Relaxed surfaces of TlAs (F-43m)

Miller indices refer to the conventional cell with roughly a = 6.3 Å. A slab's termination, or an adsorbate's site, needn't be the most stable one. Unless it was free, the lattice is the bulk crystal's, which may come from another functional.

A (311) slab (8 As and 8 Tl atoms), relaxed in r2SCAN+rVV10 with the first 6 atoms held:
16
Lattice="4.4045 0 0 -2.2022 7.304 0 0 0 28.9551" pbc="T T F"
Tl 2.202 0.664 12.365
As 0 5.312 12.834
Tl 2.202 4.648 14.243
As 2.202 1.992 14.712
Tl 0 1.328 16.121
As 2.202 5.976 16.59
Tl 2.202 6.992 7.7
As 2.202 4.084 8.88
As 2.202 1.655 8.972
As 0 1.149 10.368
Tl 0 4.048 10.475
Tl 0 5.468 18.071
As 0 2.713 18.47
Tl 2.202 1.634 19.609
As 0 6.485 20.611
Tl 2.202 4.715 21.013

A (311) slab (11 As and 11 Tl atoms), relaxed in r2SCAN+rVV10 with the first 4 atoms held:
22
Lattice="4.4045 0 0 -2.2022 7.304 0 0 0 34.5893" pbc="T T F"
Tl 0 1.328 16.121
As 2.202 5.976 16.59
Tl 0 5.312 17.999
As 0 2.656 18.468
Tl 2.202 7.085 7.428
As 2.202 2.135 8.594
As 2.202 4.527 9.059
As 0 1.459 9.906
Tl 0 4.325 10.657
Tl 2.202 0.848 11.955
As 0 5.475 13.051
Tl 2.202 4.506 14.29
As 2.202 1.861 14.656
Tl 2.202 1.98 19.859
As 0 6.633 20.366
Tl 2.202 5.976 21.75
As 2.202 3.311 22.246
Tl 0 2.812 23.727
As 0 0.05 24.116
Tl 0 6.259 25.228
As 0 3.833 26.271
Tl 2.202 2.059 26.655

A (331) slab (22 As and 22 Tl atoms), relaxed in r2SCAN+rVV10 with the first 22 atoms held:
44
Lattice="8.809 0 0 2.2022 9.5993 0 0 0 30.119" pbc="T T F"
Tl 4.404 1.01 11.487
Tl 8.809 1.01 11.487
As 4.404 6.063 12.559
As 8.809 6.063 12.559
Tl 2.202 4.547 12.916
Tl 6.607 4.547 12.916
As 0 0 13.988
As 4.404 0 13.988
Tl 4.404 8.084 14.345
Tl 8.809 8.084 14.345
As 2.202 3.537 15.417
As 6.607 3.537 15.417
Tl 4.404 2.021 15.774
Tl 8.809 2.021 15.774
As 4.404 7.073 16.846
As 8.809 7.073 16.846
Tl 2.202 5.558 17.203
Tl 6.607 5.558 17.203
As 4.404 1.01 18.275
As 8.809 1.01 18.275
Tl 4.404 9.094 18.632
Tl 8.809 9.094 18.632
Tl 2.198 7.32 6.958
As 4.36 5.345 8.115
As 8.851 5.346 8.119
Tl 6.604 4.223 9.025
Tl 2.202 4.187 9.133
As 6.605 8.826 9.477
As 2.204 8.724 9.588
Tl 4.469 7.322 10.125
Tl 8.745 7.329 10.124
As 6.607 2.553 11.137
As 2.203 2.521 11.193
As 2.064 4.221 19.748
As 6.512 4.842 19.843
Tl 4.579 2.962 20.115
Tl 8.287 2.868 20.171
Tl 2.907 6.446 20.789
As 4.577 8.311 21.284
As 8.635 8.906 21.394
As 5.159 1.208 22.281
Tl 1.914 1.414 22.344
Tl 6.769 6.516 22.349
As 7.582 1.197 22.396

A (210) slab (22 As and 22 Tl atoms), relaxed in r2SCAN+rVV10:
44
Lattice="6.2289 0 0 0 13.9282 0 0 0 29.721" pbc="T T F"
Tl 3.718 5.606 7.327
As 5.42 2.862 7.579
As 0.961 4.35 8.344
As 4.538 11.968 8.309
Tl 5.886 0.358 8.576
Tl 3.134 2.916 9.441
As 4.596 7.579 9.635
Tl 5.837 10.004 9.603
As 1.744 0.718 10.198
Tl 0.004 5.588 10.6
Tl 3.156 12.398 10.619
As 1.61 10.321 11.355
As 4.617 3.627 11.595
Tl 3.226 8.142 11.879
Tl 6.21 1.511 12.136
As 4.685 13.249 12.713
As 1.52 6.25 12.752
Tl 0.013 11.164 13.397
Tl 3.033 4.229 13.676
As 4.664 9.034 14.011
As 1.555 2.073 14.25
Tl 3.187 0 14.861
Tl 6.184 6.964 14.861
As 1.555 11.855 15.471
As 4.664 4.894 15.71
Tl 3.033 9.699 16.045
Tl 0.013 2.764 16.324
As 4.685 0.679 17.008
As 1.52 7.678 16.969
Tl 6.21 12.417 17.585
Tl 3.226 5.787 17.842
As 4.617 10.301 18.126
As 1.61 3.608 18.366
Tl 3.156 1.53 19.102
Tl 0.004 8.34 19.121
As 1.744 13.21 19.523
Tl 5.837 3.925 20.118
As 4.596 6.35 20.086
Tl 3.134 11.012 20.28
Tl 5.886 13.57 21.145
As 4.538 1.961 21.412
As 0.961 9.578 21.377
As 5.42 11.066 22.142
Tl 3.718 8.322 22.394

A (310) slab (15 As and 15 Tl atoms), relaxed in r2SCAN+rVV10:
30
Lattice="6.2289 0 0 0 9.8487 0 0 0 28.1882" pbc="T T F"
Tl 0.578 8.419 6.958
As 2.236 5.7 7.427
As 4.003 7.273 7.976
Tl 2.757 3.344 8.706
As 1.489 0.946 8.851
Tl 6.156 5.96 9.291
Tl 3.073 8.856 10.037
As 4.845 3.841 10.312
Tl 0.159 1.684 11.066
As 1.432 7.042 11.273
Tl 3.068 5.025 12.033
As 4.618 9.793 12.086
As 1.579 2.933 13.007
Tl 6.133 7.931 13.31
Tl 3.112 0.985 14.094
As 4.561 5.909 14.094
Tl 6.133 3.887 14.879
As 1.579 8.885 15.181
As 4.618 2.026 16.102
Tl 3.068 6.793 16.156
As 1.432 4.776 16.915
Tl 0.159 0.286 17.122
As 4.845 7.977 17.876
Tl 3.073 2.962 18.151
Tl 6.156 5.858 18.897
As 1.489 1.024 19.337
Tl 2.757 8.474 19.483
As 4.003 4.546 20.212
As 2.236 6.118 20.761
Tl 0.578 3.4 21.23

A (511) slab (26 As and 26 Tl atoms), relaxed in r2SCAN+rVV10 with the first 20 atoms held:
52
Lattice="8.809 0 0 -2.2022 11.4432 0 0 0 29.0847" pbc="T T F"
As 0 5.933 11.995
As 4.404 5.933 11.995
Tl 2.202 1.271 12.295
Tl 6.607 1.271 12.295
As 0 10.172 13.194
As 4.404 10.172 13.194
Tl 2.202 5.51 13.493
Tl 6.607 5.51 13.493
As 2.202 2.967 14.392
As 6.607 2.967 14.392
Tl 2.202 9.748 14.692
Tl 6.607 9.748 14.692
As 2.202 7.205 15.591
As 6.607 7.205 15.591
Tl 0 2.543 15.891
Tl 4.404 2.543 15.891
As 0 0 16.79
As 4.404 0 16.79
Tl 0 6.781 17.09
Tl 4.404 6.781 17.09
As 2.207 1.605 7.374
As 6.626 1.581 7.512
Tl 4.282 6.778 7.978
Tl -0.122 6.856 7.964
As 2.219 3.869 8.248
As 6.603 3.809 8.325
Tl 0.103 0.187 8.603
Tl 4.329 0.177 8.569
As 2.185 8.894 9.284
As 6.602 8.91 9.298
Tl 0.063 4.026 10.016
Tl 4.352 3.99 10.053
As 0.001 1.542 10.948
As 4.404 1.493 10.938
Tl -0.008 8.596 10.985
Tl 4.392 8.603 10.972
As 0.012 4.231 17.911
As 4.405 4.223 18.127
Tl 4.421 10.916 18.289
Tl -0.013 11.121 18.258
As 0.011 8.557 19.174
As 4.401 8.356 19.396
Tl 6.73 3.837 19.529
Tl 2.091 3.851 19.554
Tl 6.733 7.354 20.346
Tl 2.081 7.326 20.355
As 1.884 1.221 20.517
As 6.962 1.2 20.47
Tl 4.429 1.248 20.75
As 1.187 5.244 21.846
As 7.598 5.248 21.827
Tl -0.039 2.31 22.713

A (511) slab (26 As and 26 Tl atoms), relaxed in r2SCAN+rVV10 with the first 24 atoms held:
52
Lattice="8.809 0 0 -2.2022 11.4432 0 0 0 29.9837" pbc="T T F"
As 0 10.172 11.695
As 4.404 10.172 11.695
Tl 2.202 5.51 11.995
Tl 6.607 5.51 11.995
As 2.202 2.967 12.894
As 6.607 2.967 12.894
Tl 2.202 9.748 13.194
Tl 6.607 9.748 13.194
As 2.202 7.205 14.093
As 6.607 7.205 14.093
Tl 0 2.543 14.392
Tl 4.404 2.543 14.392
As 0 0 15.292
As 4.404 0 15.292
Tl 0 6.781 15.591
Tl 4.404 6.781 15.591
As 0 4.238 16.49
As 4.404 4.238 16.49
Tl 0 11.019 16.79
Tl 4.404 11.019 16.79
As 0 8.476 17.689
As 4.404 8.476 17.689
Tl 2.202 3.814 17.989
Tl 6.607 3.814 17.989
As 6.592 8.636 8.002
As 2.222 9.88 8.278
Tl 6.577 11.135 8.427
Tl 2.082 4.342 8.597
Tl 6.792 4.437 8.56
As 4.399 0.813 8.901
As -0.015 2.052 9.434
Tl 0.129 8.538 9.536
Tl 4.267 8.462 9.581
As 4.375 5.807 10.327
As 0.037 5.907 10.348
Tl 2.4 1.246 10.776
Tl 6.392 1.249 10.77
As 6.643 1.188 18.877
As 2.195 1.339 18.89
Tl 2.153 8.276 19.313
Tl 6.645 8.472 19.281
As 6.591 5.705 19.962
As 2.201 5.474 20.201
Tl 4.377 0.778 20.353
Tl 0.067 0.815 20.459
Tl 4.531 4.403 21.11
Tl -0.144 4.461 21.127
As 1.243 9.788 21.448
As -1.194 9.801 21.482
Tl 4.333 10.7 22.324
As 5.407 2.322 22.602
As 7.822 2.363 22.617

A (331) slab (22 As and 22 Tl atoms), relaxed in r2SCAN+rVV10 with the first 22 atoms held:
44
Lattice="8.809 0 0 2.2022 9.5993 0 0 0 30.119" pbc="T T F"
As 2.202 2.526 11.487
As 6.607 2.526 11.487
Tl 4.404 1.01 11.844
Tl 8.809 1.01 11.844
As 4.404 6.063 12.916
As 8.809 6.063 12.916
Tl 2.202 4.547 13.273
Tl 6.607 4.547 13.273
As 0 0 14.345
As 4.404 0 14.345
Tl 4.404 8.084 14.702
Tl 8.809 8.084 14.702
As 2.202 3.537 15.774
As 6.607 3.537 15.774
Tl 4.404 2.021 16.131
Tl 8.809 2.021 16.131
As 4.404 7.073 17.203
As 8.809 7.073 17.203
Tl 2.202 5.558 17.56
Tl 6.607 5.558 17.56
As 4.404 1.01 18.632
As 8.809 1.01 18.632
As 2.123 1.824 6.907
Tl 8.268 1.344 7.953
Tl 3.345 0.205 8.361
As 4.378 5.207 8.354
As 8.87 5.163 8.35
Tl 2.249 3.662 8.983
Tl 6.609 4.121 9.288
As 2.262 8.741 9.895
As 6.634 8.424 10.244
Tl 9.082 6.978 10.305
Tl 4.26 6.969 10.372
Tl 4.446 9.097 18.978
Tl 8.754 9.094 19.034
Tl 8.923 3.364 19.935
As 6.407 4.305 20.077
As 2.334 4.762 20.282
Tl 4.044 2.618 20.756
Tl 6.579 6.694 21.177
As 4.636 8.513 21.663
As 8.392 8.609 21.733
As 4.256 0.318 22.539
Tl 2.112 6.947 22.571

A (221) slab (30 As and 30 Tl atoms), relaxed in r2SCAN+rVV10 with the first 26 atoms held:
60
Lattice="8.809 0 0 0 13.2134 0 0 0 29.9722" pbc="T T F"
As 0 6.607 11.872
As 4.404 6.607 11.872
Tl 2.202 5.139 12.391
Tl 6.607 5.139 12.391
As 2.202 10.277 12.91
As 6.607 10.277 12.91
Tl 0 8.809 13.429
Tl 4.404 8.809 13.429
As 0 0.734 13.948
As 4.404 0.734 13.948
Tl 2.202 12.479 14.467
Tl 6.607 12.479 14.467
As 2.202 4.404 14.986
As 6.607 4.404 14.986
Tl 0 2.936 15.505
Tl 4.404 2.936 15.505
As 0 8.075 16.024
As 4.404 8.075 16.024
Tl 2.202 6.607 16.543
Tl 6.607 6.607 16.543
As 2.202 11.745 17.062
As 6.607 11.745 17.062
Tl 0 10.277 17.581
Tl 4.404 10.277 17.581
As 0 2.202 18.101
As 4.404 2.202 18.101
As 4.421 5.257 7.545
As 8.791 5.258 7.544
Tl 2.202 0.729 8.211
As 2.202 8.846 8.524
As 6.606 8.843 8.487
Tl 2.201 4.328 8.636
Tl 6.606 4.263 8.664
Tl 4.409 7.45 9.225
Tl 8.804 7.45 9.225
As 0.036 12.422 9.63
As 4.369 12.423 9.631
Tl 6.607 10.878 10.184
Tl 2.202 10.856 10.257
As 2.202 2.853 10.92
As 6.606 2.855 10.936
Tl 4.417 1.278 11.293
Tl 8.796 1.277 11.293
Tl 6.607 0.779 18.584
Tl 2.202 0.674 18.74
As 6.608 5.853 19.133
As 2.203 5.664 19.22
Tl 4.528 4.275 19.837
Tl 8.686 4.275 19.838
Tl 2.203 8.188 20.083
Tl 6.608 8.331 20.098
As 0.036 9.769 20.293
As 4.37 9.769 20.293
As 2.203 13.097 21.298
As 6.606 1 21.375
Tl 2.204 2.558 22.094
As 5.375 2.943 22.153
As 7.84 2.941 22.152
Tl 4.592 11.941 22.405
Tl 8.622 11.942 22.404

A (211) slab (24 As and 24 Tl atoms), relaxed in r2SCAN+rVV10 with the first 20 atoms held:
48
Lattice="8.809 0 0 0 10.7887 0 0 0 29.6576" pbc="T T F"
As 0 4.495 12.286
As 4.404 4.495 12.286
Tl 0 7.192 12.286
Tl 4.404 7.192 12.286
As 2.202 0.899 13.557
As 6.607 0.899 13.557
Tl 2.202 3.596 13.557
Tl 6.607 3.596 13.557
Tl 0 0 14.829
Tl 4.404 0 14.829
As 0 8.092 14.829
As 4.404 8.092 14.829
As 2.202 4.495 16.1
As 6.607 4.495 16.1
Tl 2.202 7.192 16.1
Tl 6.607 7.192 16.1
As 0 0.899 17.372
As 4.404 0.899 17.372
Tl 0 3.596 17.372
Tl 4.404 3.596 17.372
Tl 0 2.427 6.821
As 4.404 9.177 7.797
As 2.137 4.691 8.202
As 6.672 4.691 8.202
Tl 2.645 7.291 8.843
Tl 6.164 7.291 8.843
As 4.404 0.405 9.179
As 0 1.1 9.52
Tl 4.404 4.052 9.563
Tl 0 3.877 9.749
Tl 2.237 0.256 10.863
Tl 6.572 0.256 10.863
As 2.149 8.313 11.248
As 6.66 8.313 11.248
As 2.115 8.145 18.587
As 6.694 8.145 18.587
Tl 2.138 0.046 18.773
Tl 6.671 0.046 18.773
Tl 4.404 7.033 19.263
As 4.404 4.523 19.941
As 0 4.477 19.956
Tl 0 7.163 20.012
Tl 2.187 3.035 20.805
Tl 6.622 3.035 20.805
Tl 4.404 0.671 21.347
As 1.204 10.786 21.525
As 7.605 10.786 21.525
As 0 8.759 22.212

A (211) slab (24 As and 24 Tl atoms), relaxed in r2SCAN+rVV10 with the first 16 atoms held:
48
Lattice="8.809 0 0 0 10.7887 0 0 0 28.3861" pbc="T T F"
As 0 4.495 12.286
As 4.404 4.495 12.286
Tl 0 7.192 12.286
Tl 4.404 7.192 12.286
As 2.202 0.899 13.557
As 6.607 0.899 13.557
Tl 2.202 3.596 13.557
Tl 6.607 3.596 13.557
Tl 0 0 14.829
Tl 4.404 0 14.829
As 0 8.092 14.829
As 4.404 8.092 14.829
As 2.202 4.495 16.1
As 6.607 4.495 16.1
Tl 2.202 7.192 16.1
Tl 6.607 7.192 16.1
As 0 7.901 6.845
As 4.404 7.92 6.853
As 2.203 4.34 8.13
As 6.606 4.34 8.13
Tl 0 10.054 8.139
Tl 4.404 10.068 8.16
Tl 2.205 7.015 8.302
Tl 6.604 7.015 8.302
Tl 0 4.01 9.608
Tl 4.404 3.997 9.608
As 0 1.096 9.921
As 4.404 1.095 9.958
As 2.201 7.997 10.915
As 6.608 7.997 10.915
Tl 2.189 10.681 11.08
Tl 6.62 10.681 11.08
As 4.404 0.919 17.305
Tl 0 3.506 17.367
Tl 4.404 3.599 17.351
As 0 0.807 17.5
As 2.14 8.169 18.666
As 6.669 8.169 18.666
Tl 2.311 0.133 18.793
Tl 6.498 0.133 18.793
Tl 4.404 6.992 19.346
Tl 0 6.726 19.422
As 4.404 4.431 19.98
As 0 4.155 20.129
Tl 2.326 2.916 20.831
Tl 6.483 2.916 20.831
As 3.225 0.4 21.416
As 5.584 0.4 21.416

A (110) slab (7 As and 7 Tl atoms), relaxed in r2SCAN+rVV10:
14
Lattice="4.4045 0 0 0 6.2289 0 0 0 27.6134" pbc="T T F"
As 2.202 1.645 6.922
Tl 0 0.332 7.692
Tl 2.202 3.001 9.262
As 0 4.562 9.458
As 2.202 1.509 11.562
Tl 0 6.171 11.65
Tl 2.202 3.015 13.807
As 0 4.577 13.807
Tl 0 6.171 15.964
As 2.202 1.509 16.051
As 0 4.562 18.156
Tl 2.202 3.001 18.351
Tl 0 0.332 19.922
As 2.202 1.645 20.691
